Relaxed point defects in MgAl2O4 (P4122)

Each is one defect in a periodic cell, named by the atoms that it adds and removes. Nearby atoms may have rearranged, and its site needn't be the most stable one. Unless it was free, the lattice is the bulk crystal's, which may come from another functional.

O in place of one Al atom (Al31Mg16O65, charge -3), loosely relaxed in r2SCAN:
112
Lattice="5.6933 5.6933 -8.006 5.6933 -5.6933 -8.006 -5.6933 5.6933 -8.006" pbc="T T T"
Mg 4.334 5.702 -22.056
Mg 5.701 4.296 -20.012
O 4.195 5.65 -20.003
O 7.207 2.903 -19.901
O 5.767 1.54 -18.089
O 2.786 1.554 -18.133
O 2.824 4.246 -18.139
Al 1.498 2.833 -17.966
Al 7.098 2.864 -18.009
O 5.767 4.216 -17.986
O 8.49 1.528 -17.915
O 2.802 7.196 -17.944
Al 4.249 4.262 -17.007
O 1.377 2.973 -16.157
O 9.861 0.107 -16.068
O 7.206 2.822 -16.112
O 4.188 5.794 -16.059
O 1.516 8.459 -16.123
O 7.237 0.105 -15.967
Al 8.538 1.433 -16.011
Mg 0.067 1.546 -16.005
Mg 5.59 1.489 -16.038
O 1.513 5.791 -15.969
Mg 0.011 7.119 -16.026
Al 2.848 7.1 -16.016
O 4.328 2.974 -15.871
Al 1.454 4.262 -15.02
Al 7.114 4.259 -15.008
Mg 4.153 0.045 -14.134
O 8.597 1.528 -14.109
Al 4.21 2.835 -14.064
O 2.903 7.195 -14.089
O 5.616 1.528 -13.966
Al -1.404 2.865 -14.014
O -0.068 4.216 -14.043
O 5.652 4.231 -14.008
Mg -1.404 5.71 -14.017
Mg 4.292 5.691 -14.007
O -0.048 7.203 -13.968
Al -1.39 8.561 -14.011
O -0.036 9.839 -14.009
O -0.065 1.547 -13.946
O 2.918 1.559 -13.89
O 2.876 4.247 -13.89
Al 1.459 1.47 -12.994
Al 7.121 1.46 -13.044
Al 1.46 7.151 -12.992
O 4.201 -2.802 -12.067
O 7.214 -0.033 -12.07
O -1.505 2.907 -12.125
O 4.198 2.955 -12.073
O -1.489 8.617 -12.132
Al 2.865 -1.393 -11.986
Mg 5.692 -1.378 -12.015
Al 8.539 -1.386 -12.03
O 1.499 -0.056 -12.029
O 4.18 -0.056 -11.956
Mg 0.004 4.297 -12.015
Al 2.857 4.307 -11.994
Mg 5.701 4.316 -12.008
O -1.49 5.637 -11.998
O 1.508 5.65 -12.027
O 7.198 -2.737 -11.945
O 1.499 2.925 -11.891
O 7.197 2.894 -11.947
O 4.181 5.66 -11.949
Al -1.448 1.459 -11.032
Al 4.241 1.475 -11.047
Al -1.451 7.159 -11.028
O -2.88 4.134 -10.181
O 5.778 -4.165 -10.055
O 2.803 -1.482 -10.088
O 0.057 1.51 -10.054
O 5.752 1.51 -10.07
O 2.803 4.214 -10.079
O 5.743 -1.462 -10.013
Mg 1.41 0.016 -10.007
Mg 7.103 0.001 -10.013
Al 7.095 2.85 -10.041
Al 1.398 2.87 -10.013
O 0.05 4.148 -10.01
O 5.762 4.163 -10.018
Mg 1.371 5.698 -9.973
O 2.796 1.526 -9.912
Mg -4.142 5.742 -9.893
Al 4.277 -1.423 -9.018
Al -1.487 4.218 -9.011
Al 4.294 4.291 -9.01
O 4.188 0.092 -8.053
O 1.496 2.819 -8.101
O 1.511 0.086 -7.963
Mg -0.004 1.427 -7.999
Al 2.848 1.438 -8.007
O -3.065 5.436 -7.987
O -4.765 5.522 -7.993
O -1.057 5.53 -8.018
O 4.176 -2.858 -7.911
O -1.518 2.765 -7.897
O 4.205 2.819 -7.916
Al -4.178 4.208 -6.996
Al 1.403 4.296 -7.012
O 2.903 1.525 -6.103
Al -1.388 2.856 -5.971
O -0.053 4.165 -5.997
O 2.896 -1.484 -5.925
O -0.053 1.51 -5.949
O 2.902 4.216 -5.939
O -2.794 4.123 -5.821
Al 1.458 1.477 -4.97
O 1.521 -0.055 -4.062
Al 2.837 -1.388 -4.024
Al -1.423 1.46 -2.97

O in place of one Al atom (Al31Mg16O65, charge -5), loosely relaxed in r2SCAN:
112
Lattice="5.6933 5.6933 -8.006 5.6933 -5.6933 -8.006 -5.6933 5.6933 -8.006" pbc="T T T"
Mg 4.319 5.699 -22.062
O 4.19 2.964 -20.158
Mg 5.677 4.281 -20.016
O 4.191 5.665 -20.03
O 7.216 2.906 -19.944
Al 4.221 7.112 -19.002
O 2.767 4.41 -18.191
Al 7.103 2.821 -18.025
O 5.784 4.179 -18.017
Al 1.411 8.507 -17.99
O 8.51 1.5 -17.919
Al 1.87 2.755 -17.947
O 2.783 7.187 -17.9
O 3.731 2.383 -17.499
Al 4.219 4.074 -17.051
Mg 5.274 1.539 -16.252
O 1.431 2.971 -16.19
O 9.869 0.076 -16.06
O 7.217 2.772 -16.128
O 4.164 5.755 -16.062
O 1.505 8.435 -16.084
O 7.21 0.044 -15.97
Al 8.507 1.398 -16.01
Mg 0.156 1.457 -16.026
Al 2.854 7.049 -15.985
Mg -0.021 7.085 -15.978
O 1.485 5.78 -15.927
O 4.648 3.247 -15.598
Al 1.468 4.234 -15.011
Al 6.999 4.17 -14.973
Al 1.437 9.915 -15.018
Mg 4.182 0.043 -14.16
O 8.591 1.494 -14.109
O 2.904 7.169 -14.062
O -0.05 1.521 -13.964
Al 4.28 2.823 -13.952
O -0.061 4.176 -14.036
Mg 4.334 5.646 -13.976
Mg -1.432 5.671 -13.963
Al -1.433 8.539 -13.977
O -0.073 9.848 -14.047
O 5.611 1.487 -13.938
O 2.935 1.564 -13.923
O -0.064 7.184 -13.94
O 2.867 4.221 -13.845
O 5.679 4.204 -13.8
Al 1.475 1.449 -13.018
Al 7.112 1.462 -13.046
Al 1.447 7.117 -12.973
O 4.165 -2.79 -12.08
Al 8.488 -1.327 -12.052
O 7.175 0.012 -12.071
O -1.508 2.862 -12.102
O 7.139 -2.573 -12.017
Al 2.838 -1.398 -12.017
Mg 5.656 -1.355 -11.976
O 1.481 -0.066 -12.041
O 4.133 -0.054 -11.971
O 4.163 2.901 -12.002
Mg -0.005 4.261 -11.996
Al 2.835 4.281 -11.978
O -1.475 5.571 -11.964
O 1.508 5.6 -12.027
O 7.201 2.818 -11.869
O 1.488 2.877 -11.869
Mg 5.649 4.228 -11.9
O 4.154 5.622 -11.893
Al 4.214 1.418 -10.987
Al -1.512 7.205 -10.965
O -3.288 7.021 -10.949
O 0.184 7.142 -10.201
O 2.779 -1.507 -10.096
O -2.893 4.123 -10.1
O 2.786 4.158 -10.053
O 5.758 -4.195 -10.049
O 5.63 -1.369 -9.989
Mg 1.382 -0.036 -9.98
Mg 7.028 -0.009 -9.993
O 0.041 1.476 -10.024
O 5.715 1.509 -10.011
Al 1.393 2.808 -9.981
O 0.078 4.108 -9.977
Mg 1.402 5.663 -9.96
O 2.768 1.468 -9.863
O 5.74 4.123 -9.925
Mg -4.267 5.661 -9.949
Al 4.23 -1.454 -8.984
Al -1.436 4.171 -9.013
Al 4.248 4.249 -8.963
O 1.475 2.769 -8.063
O -1.374 5.577 -8.091
O 4.144 0.06 -7.991
O -4.347 5.603 -7.995
O 4.192 -2.911 -7.906
O 1.469 0.021 -7.923
Mg -0.018 1.36 -7.933
Al 2.799 1.372 -7.92
O -1.504 2.736 -7.883
O 4.163 2.777 -7.878
Al 1.388 4.264 -6.98
Al 4.284 -2.86 -6.024
O 2.891 1.493 -6.027
Al -1.375 2.825 -5.959
O -0.112 4.195 -6.031
O 2.896 4.234 -5.959
O 2.888 -1.564 -5.931
O -2.817 4.159 -5.904
O -0.03 1.497 -5.848
Al 1.548 1.419 -4.668
O 1.428 -0.303 -4.14
Al 2.817 -1.441 -4.01
Al -1.415 1.461 -2.969

O in place of one Al atom (Al31Mg16O65, charge +2, atomic moments summing to 0.8 μB), loosely relaxed in r2SCAN:
112
Lattice="5.6933 5.6933 -8.006 5.6933 -5.6933 -8.006 -5.6933 5.6933 -8.006" pbc="T T T"
Mg 5.613 4.21 -20.015
O 4.168 5.62 -19.975
O 7.209 2.948 -19.93
Al 4.238 7.143 -19.019
O 5.766 1.53 -18.072
O 2.79 4.183 -18.11
Al 7.098 2.859 -18.008
O 5.767 4.212 -17.999
O 2.798 1.5 -17.933
O 8.511 1.529 -17.917
O 2.788 7.195 -17.922
Al 4.24 4.271 -17.032
O 4.208 0.068 -16.081
Al 2.868 1.405 -16.085
O 1.509 2.77 -16.093
O 7.224 2.817 -16.107
O 4.185 5.764 -16.063
O 1.501 8.481 -16.106
O 1.522 0.066 -15.958
O 7.224 0.074 -15.955
O 9.91 0.075 -16.022
Mg 5.713 1.418 -16.015
Al 8.554 1.403 -16.017
O 4.233 2.814 -15.95
O 1.502 5.74 -15.954
Al 2.839 7.092 -16.013
Al 1.452 4.219 -14.994
Al 1.449 9.931 -15.007
O 3.132 1.495 -14.256
O 8.648 1.516 -14.095
O -0.085 4.118 -14.05
O 2.906 7.209 -14.104
O -0.073 9.859 -14.05
Mg 9.909 -0.081 -14.008
Mg 4.333 -0.033 -14.013
O 5.669 1.527 -13.975
Al 4.338 2.897 -14.011
O 5.634 4.207 -14.05
Mg -1.405 5.714 -14.012
Mg 4.286 5.705 -14.021
O -0.063 7.198 -13.961
O 2.89 -1.499 -13.885
O 2.903 4.183 -13.91
O 0.121 1.237 -13.785
O 1.213 1.178 -12.99
Al 7.16 1.455 -12.992
Al 1.455 7.159 -13.03
O 1.269 0.067 -12.19
O 7.2 -0.062 -12.058
O -1.501 2.889 -12.141
O 4.182 2.905 -12.11
O -1.531 8.571 -12.111
Al 2.959 -1.533 -12.005
Mg 5.711 -1.404 -12.009
Al 8.511 -1.422 -12.002
O 4.124 -0.081 -11.971
Mg -0.035 4.329 -12.008
Al 2.897 4.337 -12.008
Mg 5.704 4.289 -12
O -1.517 5.631 -11.97
O 4.203 5.636 -11.971
O 1.524 5.665 -12.047
O 7.187 -2.799 -11.913
O 7.208 2.908 -11.917
O 1.493 3.129 -11.768
Al 4.221 1.453 -11.025
Al -1.448 7.136 -11.013
O 5.77 -4.192 -10.051
O 2.781 -1.474 -10.135
O 0.064 1.526 -10.063
O 5.741 1.503 -10.066
O -2.894 4.186 -10.104
O 2.816 4.235 -10.069
Al 7.098 -2.846 -10.016
O 5.746 -1.522 -9.967
Mg 1.396 0.024 -9.955
Mg 7.092 -0.005 -10.002
Al 7.091 2.839 -10.008
O 5.763 4.186 -9.957
Mg 1.418 5.713 -10.006
O 2.771 1.511 -9.928
Al 1.405 2.87 -9.937
O 0.068 4.209 -9.939
Al 4.249 -1.442 -9.009
Al -1.459 4.234 -9.007
Al 4.27 4.243 -8.988
Mg 5.716 -4.295 -8.066
O 1.501 2.799 -8.088
O 1.5 0.078 -7.967
O 4.17 0.053 -8.046
Mg -0.012 1.413 -8.005
Al 2.846 1.406 -8
Mg 5.688 1.398 -8.013
O 4.221 -2.912 -7.879
O -1.508 2.799 -7.911
O 4.183 2.79 -7.91
Al 1.422 -1.421 -7.017
Al 1.444 4.246 -7.001
O 2.892 1.495 -6.102
Al 4.146 -2.724 -6.014
O -0.059 1.506 -5.972
Al -1.384 2.831 -6.024
Al 4.272 2.818 -6.013
O -0.061 4.177 -6.046
O 2.855 -1.455 -5.909
O 2.879 4.164 -5.904
Al 1.444 1.446 -5.005
O -1.462 2.861 -4.1
Al 2.827 -1.381 -3.983
O 1.504 -0.056 -4.036
Al -1.424 1.427 -2.994
Mg 1.411 -0.011 -2.005

O in place of one Al atom (Al31Mg16O65, charge -2, atomic moments summing to 0.9 μB), loosely relaxed in r2SCAN:
112
Lattice="5.6933 5.6933 -8.006 5.6933 -5.6933 -8.006 -5.6933 5.6933 -8.006" pbc="T T T"
Mg 4.307 5.707 -22.037
Mg 5.69 4.287 -20.018
O 4.19 5.643 -20
O 7.211 2.899 -19.926
O 5.773 1.525 -18.097
O 2.794 1.569 -18.137
O 2.822 4.253 -18.139
Al 1.511 2.854 -17.952
Al 7.098 2.859 -18.016
O 5.768 4.209 -18.002
O 8.503 1.521 -17.917
O 2.801 7.203 -17.932
Al 4.254 4.264 -17.015
O 1.376 2.975 -16.151
O 9.908 0.107 -16.06
Mg 5.562 1.472 -16.061
O 7.199 2.81 -16.122
O 4.194 5.791 -16.062
O 1.499 8.443 -16.099
O 7.203 0.089 -15.977
Al 8.525 1.428 -16.012
Mg 0.036 1.579 -16.002
O 1.513 5.789 -15.972
Al 2.854 7.084 -16.013
O 4.332 2.976 -15.883
O 1.277 0.214 -15.272
Al 7.11 4.248 -15.019
Al 1.458 4.265 -15.016
Al 1.473 9.806 -14.913
Mg 4.216 0.059 -14.076
O 8.587 1.523 -14.114
Al 4.236 2.848 -14.08
O 2.902 7.201 -14.093
O 5.636 1.527 -13.981
Al -1.415 2.872 -14.011
O -0.068 4.216 -14.046
O 5.654 4.225 -14.005
Mg -1.403 5.702 -14.021
Mg 4.302 5.695 -14.007
O -0.049 7.197 -13.968
Al -1.415 8.541 -14.014
O -0.081 9.82 -14.036
O -0.103 1.563 -13.913
O 2.964 1.561 -13.881
O 2.891 4.247 -13.894
Al 1.467 1.456 -13.028
Al 7.124 1.468 -13.035
Al 1.459 7.129 -12.994
O 1.5 -0.071 -12.057
O 7.21 -0.032 -12.071
O -1.51 2.909 -12.114
O 4.22 2.961 -12.059
O -1.497 8.612 -12.139
O 7.192 -2.745 -11.954
Al 2.867 -1.395 -11.995
Mg 5.702 -1.386 -12.019
Al 8.536 -1.388 -12.026
O 4.192 -0.066 -11.955
Mg 0.014 4.288 -12.025
Al 2.868 4.296 -12.005
Mg 5.704 4.308 -12.001
O -1.489 5.63 -11.996
O 1.52 5.636 -12.031
O 1.51 2.915 -11.9
O 7.199 2.908 -11.925
O 4.199 5.658 -11.944
Al 4.246 1.471 -11.05
Al -1.45 1.452 -11.033
Al -1.444 7.159 -11.037
O -2.85 4.147 -10.164
O 2.8 -1.491 -10.1
O 0.058 1.515 -10.063
O 5.753 1.538 -10.065
O 2.816 4.208 -10.085
Mg -4.153 5.786 -10.086
O 5.791 -4.186 -10.027
O 5.743 -1.472 -10.014
Mg 1.407 0.011 -10.026
Mg 7.096 0.007 -10.019
Al 1.42 2.852 -10.025
Al 7.114 2.86 -10.017
O 0.09 4.163 -9.998
Mg 1.403 5.706 -9.994
O 2.8 1.513 -9.924
O 5.821 4.242 -9.925
Al 4.27 -1.428 -9.025
Al -1.422 4.175 -9.048
Al 4.278 4.283 -9.005
O -3.553 5.302 -8.232
O 4.185 0.082 -8.059
O 1.502 2.81 -8.108
O -1.299 5.583 -8.051
O 1.513 0.073 -7.976
Mg 0.005 1.412 -8.011
Al 2.847 1.42 -8.021
Mg 5.693 1.406 -8.019
O 4.16 -2.857 -7.911
O -1.508 2.767 -7.911
O 4.195 2.81 -7.925
Al 1.425 4.278 -7.014
O 2.903 1.516 -6.114
O -0.047 1.518 -5.962
Al -1.383 2.849 -5.99
O -0.065 4.187 -6.039
O 2.893 -1.491 -5.93
O -2.766 4.149 -5.866
O 2.895 4.209 -5.939
Al 1.462 1.48 -4.993
O 1.526 -0.06 -4.086
O -1.484 2.894 -4.078
Al 2.856 -1.402 -4.034
Al -1.414 1.462 -2.974

O in place of one Al atom (Al31Mg16O65, charge -4, atomic moments summing to 0.9 μB), loosely relaxed in r2SCAN:
112
Lattice="5.6933 5.6933 -8.006 5.6933 -5.6933 -8.006 -5.6933 5.6933 -8.006" pbc="T T T"
Mg 4.331 5.697 -22.077
Mg 5.693 4.306 -20.014
O 4.187 5.659 -20.004
O 7.193 2.911 -19.89
O 2.79 1.531 -18.105
O 5.757 1.554 -18.082
O 2.822 4.234 -18.136
Al 1.493 2.813 -17.968
Al 7.096 2.872 -18.018
O 5.763 4.224 -17.983
O 8.483 1.558 -17.924
O 2.803 7.178 -17.948
Al 4.245 4.259 -17.006
O 1.373 2.954 -16.154
O 9.773 0.16 -16.061
O 7.207 2.857 -16.112
O 4.185 5.784 -16.058
O 1.513 8.432 -16.144
O 7.285 0.159 -15.959
Mg 0.062 1.511 -16.003
Mg 5.626 1.522 -16.026
Al 8.535 1.479 -16.011
O 1.513 5.78 -15.97
Mg 0.013 7.127 -16.025
Al 2.848 7.105 -16.014
O 4.317 2.962 -15.873
Al 1.451 4.253 -15.022
Mg 4.109 0.008 -14.234
O 8.596 1.558 -14.101
Al 4.199 2.816 -14.059
O 2.893 7.181 -14.081
O 5.609 1.528 -13.964
Al -1.401 2.87 -14.011
O -0.067 4.222 -14.043
O 5.648 4.232 -14.022
Mg -1.405 5.722 -14.02
Mg 4.283 5.687 -14.009
O -0.053 7.203 -13.966
Al -1.388 8.583 -14.011
O -0.033 9.837 -13.983
O 8.563 -1.467 -13.947
O 2.901 1.534 -13.925
O -0.062 1.551 -13.946
O 2.873 4.236 -13.891
Al 7.118 1.454 -13.051
Al 1.459 1.471 -12.992
Al 1.451 7.165 -12.989
O 4.188 -2.805 -12.051
O 7.206 -0.035 -12.067
O -1.495 2.91 -12.138
O 4.193 2.948 -12.096
O -1.504 8.62 -12.125
Al 2.857 -1.38 -11.986
Mg 5.677 -1.374 -11.999
Al 8.526 -1.382 -12.042
O 1.491 -0.043 -12.016
O 7.202 2.886 -11.975
Mg 0.003 4.306 -12.01
Al 2.866 4.314 -11.976
Mg 5.712 4.32 -12.028
O -1.489 5.649 -12.005
O 1.51 5.659 -12.02
O 4.184 5.662 -11.955
O 7.195 -2.745 -11.928
O 4.167 -0.051 -11.938
O 1.507 2.929 -11.893
Al -1.447 1.472 -11.032
Al 4.242 1.484 -11.044
Al -1.458 7.161 -11.027
O -2.873 4.104 -10.225
O 5.777 -4.169 -10.057
O 2.795 -1.467 -10.082
O 0.058 1.513 -10.055
O 5.755 1.49 -10.076
Al 7.102 2.836 -10.065
O 5.766 4.119 -10.088
O 2.833 4.23 -10.07
O 5.74 -1.464 -10.003
Mg 1.41 0.031 -10.001
Mg 7.106 -0.01 -10.012
Al 1.397 2.894 -10.007
O 0.037 4.146 -10.03
O 2.795 1.543 -9.907
Mg 1.366 5.699 -9.948
Mg -4.108 5.694 -9.782
Al 4.272 -1.409 -9.018
Al 4.403 4.36 -8.962
Al -1.542 4.266 -8.946
O 4.185 0.106 -8.055
O 1.483 2.842 -8.1
O -5.025 5.402 -8.053
O 1.513 0.109 -7.96
Mg -0.009 1.438 -7.997
Al 2.851 1.477 -8.008
O -2.858 5.185 -8.014
O -0.709 5.433 -7.975
O 4.178 -2.838 -7.909
O -1.511 2.744 -7.88
O 4.219 2.843 -7.911
Al -4.157 4.265 -7.073
Al 1.424 -1.407 -6.997
Al 1.319 4.35 -7.041
O 2.903 1.542 -6.107
Al -1.406 2.84 -5.955
O 2.902 -1.468 -5.934
O -0.058 1.494 -5.942
O -0.068 4.127 -5.942
O -2.818 4.109 -5.795
Al 1.455 1.483 -4.971
O 1.529 -0.053 -4.081
Al 2.838 -1.382 -4.032
Al -1.425 1.456 -2.964

Mg in place of one O atom (Al32Mg17O63, charge +2), loosely relaxed in r2SCAN:
112
Lattice="5.6933 5.6933 -8.006 5.6933 -5.6933 -8.006 -5.6933 5.6933 -8.006" pbc="T T T"
O 7.236 2.911 -19.95
Mg 5.72 4.217 -20.031
O 4.34 5.789 -19.972
Al 3.979 7.158 -18.853
O 5.806 1.511 -18.114
O 2.829 4.228 -18.148
O 8.528 1.508 -17.952
Al 7.143 2.843 -18.044
O 5.796 4.194 -18.008
O 2.828 1.518 -17.946
O 2.647 7.19 -17.821
Al 4.283 4.27 -17.058
O 9.921 0.069 -16.086
Al 2.964 1.421 -16.065
Mg 5.764 1.412 -16.071
Al 8.583 1.406 -16.053
O 1.552 2.8 -16.113
O 7.256 2.807 -16.14
O 4.185 5.781 -16.098
O 1.479 8.51 -16.08
O 1.569 0.086 -15.958
O 7.259 0.052 -16.005
Mg 0.053 1.411 -16.019
O 4.284 2.825 -16
Al 2.807 7.106 -15.957
O 1.49 5.757 -15.935
Al 1.448 4.238 -15.013
Mg 4.403 -0.003 -14.109
Mg 9.98 -0.025 -14.085
O 8.645 1.504 -14.129
Al 4.397 2.835 -14.111
O 5.666 4.189 -14.072
O 2.915 7.205 -14.103
O -0.055 9.888 -14.052
O 5.733 1.513 -14.023
O -0.064 4.168 -14.049
Mg -1.397 5.694 -14.018
Mg 4.303 5.685 -14.031
O -0.061 7.206 -13.954
Al -1.393 8.54 -14.023
O 2.92 -1.464 -13.927
O 8.611 -1.491 -13.914
O -0.022 1.497 -13.913
O 2.907 4.131 -13.936
Mg 2.151 1.479 -13.429
Al 7.199 1.451 -13.035
Al 1.464 7.139 -13.02
O 4.168 2.864 -12.155
O 1.442 0.023 -12.061
Al 0.208 1.386 -12.116
O -1.382 2.768 -12.078
O 1.541 5.61 -12.084
O -1.5 8.613 -12.111
Al 2.875 -1.406 -12.038
Mg 5.707 -1.392 -12.029
Al 8.521 -1.447 -12.028
O 4.161 -0.027 -12.028
O 7.275 -0.044 -12.048
Mg 0.02 4.331 -12.019
Al 2.88 4.291 -12.045
Mg 5.708 4.278 -12.031
O -1.503 5.614 -11.968
O 4.207 5.622 -11.994
O 7.203 -2.795 -11.929
O 1.431 2.811 -11.922
O 7.255 2.881 -11.91
Al 4.234 1.45 -11.016
Al -1.419 7.143 -11.026
O 0.012 1.481 -10.206
O 5.789 -4.184 -10.064
O 2.831 -1.494 -10.139
O 5.721 1.517 -10.05
O -2.869 4.153 -10.122
O 2.826 4.174 -10.144
Al 7.118 -2.852 -10.025
O 5.769 -1.513 -9.986
Mg 1.464 -0.044 -9.968
Mg 7.052 -0.017 -9.978
Al 1.464 2.887 -9.993
Al 7.046 2.863 -9.98
O 0.101 4.165 -9.988
O 5.77 4.196 -9.987
Mg -4.256 5.702 -10.012
Mg 1.45 5.698 -10.038
O 2.777 1.502 -9.921
Al 4.268 -1.451 -9.025
Al -1.413 4.239 -9.035
Al 4.267 4.25 -9.027
O 4.18 0.054 -8.055
O 1.502 2.784 -8.123
O -1.423 5.756 -8.129
O 1.513 0.066 -7.968
Mg 0.006 1.406 -7.997
Al 2.856 1.403 -8.004
Mg 5.681 1.412 -7.997
O 4.233 -2.9 -7.93
O -1.498 2.789 -7.941
O 4.182 2.807 -7.921
Al 1.48 -1.455 -7.019
Al 1.477 4.246 -7.029
Al -4.233 4.266 -7.002
Al 4.294 -2.834 -6.058
O 2.907 1.509 -6.105
O -0.023 4.174 -6.068
O -0.055 1.507 -5.975
Al -1.38 2.849 -6.014
O 2.924 -1.528 -5.891
Al 1.452 1.448 -5.017
O 1.516 -0.061 -4.055
O -1.477 2.91 -4.12
Al 2.831 -1.37 -4.005
Al -1.408 1.449 -3.03

Mg in place of one O atom (Al32Mg17O63, charge +4), loosely relaxed in r2SCAN:
112
Lattice="5.6933 5.6933 -8.006 5.6933 -5.6933 -8.006 -5.6933 5.6933 -8.006" pbc="T T T"
Mg 4.273 5.689 -22.012
Mg 5.658 4.283 -20.021
O 4.168 5.625 -19.956
O 7.169 2.916 -19.904
Al 4.243 7.127 -18.985
O 2.704 4.193 -18.208
Al 7.102 2.811 -18.056
O 5.751 1.536 -18.019
Al 1.4 8.541 -17.975
O 2.797 1.529 -17.9
O 8.478 1.511 -17.896
O 5.706 4.196 -17.864
O 2.806 7.168 -17.882
Al 4.03 4.251 -17.144
O 1.528 2.805 -16.118
O 7.239 2.896 -16.085
O 1.479 8.478 -16.098
O 1.466 0.049 -15.981
O 4.16 0.093 -16.044
O 9.864 0.091 -16.046
Al 2.77 1.333 -16.028
Mg 5.67 1.395 -16.003
Al 8.527 1.361 -15.996
O 4.293 5.618 -15.955
O 1.539 5.73 -15.981
Mg 0 7.079 -15.996
Al 2.793 7.144 -15.999
O 7.172 0.094 -15.93
O 4.281 2.95 -15.825
Mg 5.889 4.279 -15.793
Al 1.443 4.237 -15.003
Al 1.412 9.931 -15.012
O 2.803 1.433 -14.114
O 8.607 1.55 -14.12
O 2.822 7.247 -14.104
O -0.086 9.874 -14.053
Mg 4.267 -0.03 -14.021
O -0.083 1.509 -13.981
O 5.587 1.699 -13.971
O -0.024 4.174 -14.006
O -0.071 7.2 -13.97
Al -1.409 8.538 -14.005
Al 4.023 2.681 -13.916
Al -1.347 2.824 -13.887
O 2.938 4.175 -13.884
Mg -1.336 5.727 -13.873
Mg 4.07 5.831 -13.899
Al 1.375 1.425 -12.974
Al 7.144 1.506 -13.036
Al 1.402 7.158 -12.982
Mg 5.709 -1.417 -12.084
Al 8.505 -1.408 -12.081
O 7.181 -0.037 -12.14
O 4.18 2.908 -12.098
O -1.514 8.587 -12.097
O 7.187 -2.837 -11.977
Al 2.819 -1.403 -12.047
O 1.478 -0.081 -12.041
O 4.167 -0.06 -11.967
O -1.496 2.884 -12.04
Al -2.854 4.284 -11.978
O 1.512 5.641 -12.031
O 4.183 5.603 -11.95
O 1.506 2.882 -11.891
O 7.165 2.919 -11.905
Mg -0.005 4.285 -11.945
Al 2.812 4.289 -11.944
O -1.517 5.628 -11.895
Mg 5.649 4.267 -11.806
Al 4.236 1.437 -10.984
Al 4.23 7.139 -11.001
Al -1.449 7.151 -10.99
Al 7.096 -2.874 -10.079
O 2.784 -1.496 -10.075
O 5.842 -1.501 -10.085
Mg 1.404 0.039 -10.062
Mg 7.101 0.037 -10.087
O -2.922 4.184 -10.082
O 2.787 4.185 -10.065
O 5.734 -4.162 -10.04
O 0.058 1.494 -10.012
O 5.735 1.489 -10.025
Al 1.389 2.849 -9.98
Mg 1.388 5.69 -9.977
O 2.795 1.493 -9.879
O 0.06 4.182 -9.918
O 5.744 4.175 -9.886
Al 4.383 -1.46 -9.246
Al -1.469 4.248 -8.996
Al 4.232 4.243 -8.955
O 1.493 2.783 -8.075
Mg 5.681 -4.278 -8.005
O 4.065 -0.12 -8.035
Mg -0.018 1.461 -7.99
Al 2.832 1.47 -7.986
O 4.087 -2.735 -7.939
O 1.539 -0.031 -7.937
O -1.536 2.776 -7.905
O 4.187 2.757 -7.903
Al 2.697 -1.406 -7.543
Al 1.434 4.25 -7.001
O 2.901 1.462 -6.11
O -0.092 4.174 -6.079
O -0.112 1.437 -5.966
Al -1.441 2.865 -6.011
O -2.819 4.195 -5.919
O 2.894 4.177 -5.939
O 3.027 -1.496 -5.844
Al 1.433 1.397 -5.035
O 1.447 -0.119 -4.076
O -1.532 2.895 -4.095
Mg 1.39 -0.005 -1.993
